Relaxed surfaces of YPt4Ba (F-43m)

Miller indices refer to the conventional cell with roughly a = 7.8 Å. A slab's termination, or an adsorbate's site, needn't be the most stable one. Unless it was free, the lattice is the bulk crystal's, which may come from another functional.

A (100) slab (8 Ba, 32 Pt and 8 Y atoms), relaxed in r2SCAN:
48
Lattice="7.8153 0 0 0 7.8153 0 0 0 31.4307" pbc="T T F"
Y 0 0 8.592
Ba 2.573 2.573 8.581
Ba 5.243 5.243 8.581
Pt 5.057 0.708 9.018
Pt 7.107 2.758 9.018
Pt 0.708 5.057 9.018
Pt 2.758 7.107 9.018
Pt 4.901 2.914 10.822
Pt 2.914 4.901 10.822
Pt 6.846 0.969 11.031
Pt 0.969 6.846 11.031
Y 3.908 0 11.547
Y 0 3.908 11.547
Pt 2.899 2.899 12.697
Pt 4.916 4.916 12.697
Pt 0.985 0.985 12.88
Pt 6.83 6.83 12.88
Ba 5.812 2.003 13.751
Ba 2.003 5.812 13.751
Pt 2.946 1.009 14.745
Pt 1.009 2.946 14.745
Pt 6.806 4.87 14.745
Pt 4.87 6.806 14.745
Y 0 0 15.621
Y 3.908 3.908 15.81
Pt 4.917 0.962 16.685
Pt 6.853 2.898 16.685
Pt 0.962 4.917 16.685
Pt 2.898 6.853 16.685
Ba 1.905 1.905 17.68
Ba 5.911 5.911 17.68
Pt 4.893 2.922 18.55
Pt 2.922 4.893 18.55
Pt 6.807 1.009 18.734
Pt 1.009 6.807 18.734
Y 3.908 0 19.884
Y 0 3.908 19.884
Pt 2.939 2.939 20.4
Pt 4.877 4.877 20.4
Pt 0.994 0.994 20.609
Pt 6.822 6.822 20.609
Pt 3.2 1.15 22.412
Pt 1.15 3.2 22.412
Pt 6.666 4.616 22.412
Pt 4.616 6.666 22.412
Y 3.908 3.908 22.838
Ba 6.48 1.335 22.85
Ba 1.335 6.48 22.85

A (111) slab (6 Ba, 24 Pt and 6 Y atoms), relaxed in r2SCAN with the first 14 atoms held:
36
Lattice="5.5263 0 0 0 9.5718 0 0 0 29.3366" pbc="T T F"
Ba 0 0 12.412
Ba 2.763 4.786 12.412
Pt 2.763 1.595 12.983
Pt 0 6.381 12.983
Y 0 3.191 13.54
Y 2.763 7.976 13.54
Pt 1.387 0.801 15.23
Pt 4.139 0.801 15.23
Pt 2.763 3.184 15.23
Pt 1.376 5.587 15.23
Pt 4.15 5.587 15.23
Pt 0 7.97 15.23
Ba 0 3.191 16.924
Ba 2.763 7.976 16.924
Ba 2.763 1.68 7.484
Pt 0 2.704 8.512
Pt 2.763 8.22 8.502
Y 2.763 5.319 9.111
Y 0 9.293 9.076
Pt 0 4.783 10.553
Pt 1.367 7.187 10.713
Pt 4.159 7.187 10.713
Pt 2.763 0.025 10.788
Pt 1.375 2.412 10.78
Pt 4.151 2.412 10.78
Pt 0 0.027 17.489
Pt 2.763 4.776 17.495
Y 2.763 1.591 18.104
Y 0 6.361 18.815
Pt 0 1.581 19.74
Pt 1.399 3.879 19.694
Pt 4.128 3.879 19.694
Pt 2.763 6.382 19.704
Pt 1.422 8.826 19.691
Pt 4.104 8.826 19.691
Ba 2.763 1.577 21.635

A (110) slab (5 Ba, 20 Pt and 5 Y atoms), relaxed in r2SCAN with the first 8 atoms held:
30
Lattice="5.5263 0 0 0 7.8153 0 0 0 29.6045" pbc="T T F"
Pt 0 2.927 13.426
Pt 2.763 6.834 13.415
Pt 1.376 0.981 14.802
Pt 4.15 0.981 14.802
Y 2.763 3.908 14.802
Ba 0 5.862 14.802
Pt 0 2.927 16.178
Pt 2.763 6.834 16.189
Ba 0 6.344 8.026
Pt 0 3.197 8.183
Pt 1.39 0.992 9.432
Pt 4.136 0.992 9.432
Y 2.763 3.839 9.418
Pt 2.763 6.657 10.411
Pt 0 2.946 10.746
Y 0 7.488 11.665
Pt 1.386 4.877 11.997
Pt 4.14 4.877 11.997
Ba 2.763 1.841 12.108
Ba 2.763 1.841 17.496
Pt 1.386 4.877 17.608
Pt 4.14 4.877 17.608
Y 0 7.488 17.94
Pt 0 2.946 18.858
Pt 2.763 6.657 19.194
Pt 1.39 0.992 20.172
Pt 4.136 0.992 20.172
Y 2.763 3.839 20.186
Pt 0 3.197 21.421
Ba 0 6.344 21.578

A (331) slab (12 Ba, 48 Pt and 12 Y atoms), relaxed in r2SCAN with the first 26 atoms held:
72
Lattice="11.0526 0 0 2.7631 12.0442 0 0 0 26.5578" pbc="T T F"
Pt 5.526 11.405 11.486
Pt 11.053 11.405 11.486
Y 2.763 4.437 11.715
Y 8.289 4.437 11.715
Pt 1.376 1.589 12.386
Pt 4.15 1.589 12.386
Pt 6.902 1.589 12.386
Pt 9.677 1.589 12.386
Pt 2.763 7.604 12.393
Pt 8.289 7.604 12.393
Ba 2.763 10.776 13.059
Ba 8.289 10.776 13.059
Pt 5.526 3.798 13.279
Pt 11.053 3.798 13.279
Y 5.526 8.875 13.508
Y 11.053 8.875 13.508
Pt 1.387 6.026 14.179
Pt 4.139 6.026 14.179
Pt 6.913 6.026 14.179
Pt 9.665 6.026 14.179
Pt 5.526 12.042 14.186
Pt 11.053 12.042 14.186
Ba 2.763 3.17 14.852
Ba 8.289 3.17 14.852
Pt 2.763 8.236 15.072
Pt 8.289 8.236 15.072
Ba 8.553 2.137 8.227
Ba 2.514 2.122 8.281
Pt 5.534 2.345 8.268
Y 5.494 8.133 8.489
Y 11.085 8.089 8.488
Pt 5.417 10.97 8.868
Pt 11.156 10.961 8.868
Pt 4.121 4.816 9.114
Pt 6.938 4.814 9.109
Pt 1.364 4.905 9.143
Pt 9.686 4.905 9.142
Pt 2.799 7.107 9.59
Pt 8.253 7.113 9.581
Y 5.55 0.033 9.822
Y 2.744 11.872 9.98
Pt 11.05 2.983 10.517
Pt 12.448 9.219 10.63
Pt 6.941 9.279 10.579
Pt 9.642 9.253 10.561
Pt 5.529 3.14 10.718
Pt 4.131 9.242 10.65
Ba 5.538 6.382 11.317
Ba 11.039 6.372 11.357
Y 5.546 1.164 15.368
Y 11.033 1.174 15.377
Pt 11.049 4.444 15.891
Pt 4.13 10.455 15.95
Pt 12.44 10.459 15.948
Pt 5.53 4.574 16.041
Pt 6.918 10.46 15.959
Pt 9.671 10.461 15.962
Pt 2.736 0.58 16.854
Pt 8.315 0.552 16.887
Y 2.29 5.935 16.934
Y 8.76 5.937 16.937
Ba 5.524 7.703 17.342
Pt 4.181 2.735 17.472
Pt 6.871 2.714 17.473
Pt 9.683 2.743 17.554
Pt 1.375 2.763 17.556
Pt 2.688 8.712 17.67
Pt 8.359 8.709 17.671
Pt 11.05 5.155 18.411
Ba 2.873 11.942 18.695
Ba 8.174 11.944 18.681
Ba 11.052 8.461 18.787

A (221) slab (8 Ba, 32 Pt and 8 Y atoms), relaxed in r2SCAN with the first 18 atoms held:
48
Lattice="5.5263 0 0 0 16.5788 0 0 0 25.8935" pbc="T T F"
Ba 0 15.658 11.156
Pt 1.387 6.451 11.481
Pt 4.139 6.451 11.481
Y 2.763 13.816 11.808
Pt 2.763 0.459 12.14
Pt 2.763 8.744 12.129
Ba 2.763 3.684 12.459
Pt 1.376 11.056 12.783
Pt 4.15 11.056 12.783
Y 0 1.842 13.11
Pt 0 5.064 13.442
Pt 0 13.35 13.432
Ba 0 8.289 13.762
Pt 1.387 15.662 14.086
Pt 4.139 15.662 14.086
Y 2.763 6.447 14.413
Pt 2.763 1.376 14.734
Pt 2.763 9.669 14.745
Ba 2.763 10.796 7.957
Y 0 0.487 8.172
Ba 0 6.666 8.232
Pt 0 3.395 8.293
Pt 0 11.45 8.559
Y 2.763 4.183 9.132
Pt 1.405 13.864 9.112
Pt 4.121 13.864 9.112
Pt 2.763 16.158 9.409
Pt 2.763 7.806 9.563
Pt 1.395 1.85 10.183
Pt 4.131 1.85 10.183
Y 0 9.514 10.612
Pt 0 4.176 10.865
Pt 0 12.457 10.957
Ba 2.763 12.785 15.012
Pt 1.4 3.719 15.349
Pt 4.126 3.719 15.349
Pt 0 5.983 15.996
Pt 0 14.53 16.137
Y 0 10.791 16.36
Pt 1.402 8.176 16.609
Pt 4.125 8.176 16.609
Y 2.763 15.618 16.698
Ba 0 1.288 17.206
Pt 2.763 2.079 17.261
Pt 2.763 10.544 17.283
Pt 1.38 12.894 17.726
Pt 4.147 12.894 17.726
Ba 2.763 5.389 17.917

A (311) slab (5 Ba, 20 Pt and 5 Y atoms), relaxed in r2SCAN with the first 11 atoms held:
30
Lattice="5.5263 0 0 -2.7631 9.1643 0 0 0 26.6996" pbc="T T F"
Pt 2.763 5.825 11.73
Y 2.763 0.833 12.613
Pt 1.387 3.751 12.904
Pt 4.139 3.751 12.904
Pt 2.763 8.335 12.913
Ba 0 6.665 13.202
Pt 0 1.659 14.087
Y 2.763 5.832 14.969
Pt 0 4.169 15.27
Pt -1.387 8.749 15.26
Pt 1.387 8.749 15.26
Ba 2.782 5.242 7.074
Pt 0.003 7.397 8.256
Y 2.745 8.978 8.264
Pt 1.316 2.884 8.374
Pt 4.22 2.876 8.378
Pt 2.759 0.794 9.403
Y 0.015 5.147 9.932
Pt 2.765 3.42 10.57
Pt -1.4 7.885 10.558
Pt 1.39 7.886 10.566
Ba 0.001 1.745 10.916
Ba 2.763 2.465 15.486
Pt 0.003 6.708 16.437
Pt 2.76 0.086 17.545
Y 0.002 2.03 17.453
Pt 1.421 4.644 17.494
Pt 4.111 4.647 17.497
Ba 2.765 7.444 18.411
Pt 2.768 2.507 18.474

A (331) slab (6 Ba, 24 Pt and 6 Y atoms), relaxed in r2SCAN with the first 14 atoms held:
36
Lattice="5.5263 0 0 2.7631 12.0442 0 0 0 26.3291" pbc="T T F"
Pt 5.526 3.798 11.257
Y 5.526 8.875 11.486
Pt 1.387 6.026 12.157
Pt 4.139 6.026 12.157
Pt 5.526 12.042 12.165
Ba 2.763 3.17 12.831
Pt 2.763 8.236 13.05
Y 5.526 1.268 13.279
Pt 5.526 4.435 13.958
Pt 4.15 10.463 13.95
Pt 6.902 10.463 13.95
Ba 5.526 7.607 14.624
Pt 2.763 0.629 14.843
Y 2.763 5.705 15.072
Y 5.524 0.527 8.261
Ba 5.527 6.572 8.334
Pt 5.524 3.386 8.641
Pt 4.146 9.315 8.932
Pt 6.907 9.316 8.932
Pt 5.526 11.573 9.349
Y 2.764 4.278 9.72
Pt 2.763 7.411 10.28
Pt 1.406 1.646 10.38
Pt 4.119 1.646 10.382
Ba 2.764 10.815 11.117
Pt 2.763 8.948 15.642
Pt 1.393 2.888 15.723
Pt 4.134 2.886 15.723
Pt 5.525 5.061 16.616
Y 5.524 10.351 16.801
Pt 4.128 7.243 17.315
Pt 6.926 7.241 17.314
Pt 2.762 1.177 17.417
Pt 2.761 9.601 18.106
Ba 5.525 0.714 18.219
Ba 2.763 4.449 18.434
